Relaxed surfaces of CaPb3Te4 (Pm-3m)

Miller indices refer to the conventional cell with roughly a = 6.4 Å. A slab's termination, or an adsorbate's site, needn't be the most stable one. Unless it was free, the lattice is the bulk crystal's, which may come from another functional.

A (100) slab (2 Ca, 6 Pb and 8 Te atoms), relaxed in r2SCAN+rVV10 with the first 8 atoms held:
16
Lattice="6.4646 0 0 0 6.4646 0 0 0 24.7168" pbc="T T F"
Ca 0 0 10.742
Te 3.232 0 10.742
Te 0 3.232 10.742
Pb 3.232 3.232 10.742
Te 0 0 13.975
Pb 3.232 0 13.975
Pb 0 3.232 13.975
Te 3.232 3.232 13.975
Te 0 0 7.611
Te 3.232 3.232 7.55
Pb 3.232 0 7.665
Pb 0 3.232 7.665
Ca 0 0 17.051
Pb 3.232 3.232 17.056
Te 3.232 0 17.205
Te 0 3.232 17.205

A (110) slab (3 Ca, 9 Pb and 12 Te atoms), relaxed in r2SCAN+rVV10:
24
Lattice="6.4646 0 0 0 9.1423 0 0 0 28.7334" pbc="T T F"
Te 0 6.668 7.569
Pb 3.232 6.804 7.783
Te 3.232 0.06 9.68
Pb 0 8.871 9.654
Te 3.232 4.553 9.793
Ca 0 4.736 9.971
Pb 3.232 6.91 11.928
Te 0 2.327 12.074
Te 0 6.997 12.095
Pb 3.232 2.285 12.167
Te 3.232 0.034 14.367
Ca 0 0.121 14.367
Pb 0 4.48 14.367
Te 3.232 4.643 14.367
Pb 3.232 2.285 16.566
Te 0 6.997 16.638
Te 0 2.327 16.66
Pb 3.232 6.91 16.805
Ca 0 4.736 18.762
Te 3.232 4.553 18.94
Te 3.232 0.06 19.054
Pb 0 8.871 19.079
Pb 3.232 6.804 20.95
Te 0 6.668 21.165

A (310) slab (5 Ca, 15 Pb and 20 Te atoms), relaxed in r2SCAN+rVV10 with the first 20 atoms held:
40
Lattice="6.4646 0 0 0 20.4427 0 0 0 27.2856" pbc="T T F"
Te 0 9.199 11.599
Pb 3.232 9.199 11.599
Te 0 19.421 11.599
Pb 3.232 19.421 11.599
Pb 0 6.133 12.621
Te 3.232 6.133 12.621
Ca 0 16.354 12.621
Te 3.232 16.354 12.621
Te 0 3.066 13.643
Pb 3.232 3.066 13.643
Te 0 13.288 13.643
Pb 3.232 13.288 13.643
Pb 0 0 14.665
Te 3.232 0 14.665
Ca 0 10.221 14.665
Te 3.232 10.221 14.665
Te 0 7.155 15.687
Pb 3.232 7.155 15.687
Te 0 17.376 15.687
Pb 3.232 17.376 15.687
Te 0 1.126 7.646
Pb 3.232 0.956 7.789
Te 3.232 18.454 8.545
Pb 0 18.626 8.609
Te 0 15.379 9.649
Pb 3.232 15.326 9.749
Ca 0 1.895 10.606
Te 3.232 2.091 10.592
Te 3.232 12.283 10.626
Pb 0 12.4 10.718
Ca 0 4.075 16.543
Te 3.232 4.125 16.739
Te 3.232 14.351 16.852
Pb 0 14.601 17.031
Pb 3.232 1.106 17.519
Te 0 1.119 17.7
Ca 0 18.497 18.58
Te 3.232 18.511 18.723
Pb 3.232 15.632 19.601
Te 0 15.677 19.856

A (210) slab (4 Ca, 12 Pb and 16 Te atoms), relaxed in r2SCAN+rVV10 with the first 16 atoms held:
32
Lattice="6.4646 0 0 0 14.4552 0 0 0 25.1386" pbc="T T F"
Te 0 5.782 10.401
Pb 3.232 5.782 10.401
Pb 0 13.01 10.401
Te 3.232 13.01 10.401
Ca 0 2.891 11.847
Te 3.232 2.891 11.847
Te 0 10.119 11.847
Pb 3.232 10.119 11.847
Te 0 0 13.292
Pb 3.232 0 13.292
Pb 0 7.228 13.292
Te 3.232 7.228 13.292
Te 0 4.337 14.738
Pb 3.232 4.337 14.738
Ca 0 11.564 14.738
Te 3.232 11.564 14.738
Te 3.232 4.456 7.55
Te 0 11.517 7.63
Pb 0 4.254 7.738
Pb 3.232 11.46 7.78
Te 0 1.533 9
Pb 3.232 1.742 8.995
Te 3.232 8.67 8.967
Ca 0 8.813 9.082
Pb 3.232 8.419 16.132
Te 0 8.687 16.143
Pb 0 1.107 16.161
Te 3.232 1.407 16.203
Ca 0 5.913 17.306
Pb 3.232 13.051 17.37
Te 3.232 5.694 17.611
Te 0 12.89 17.564
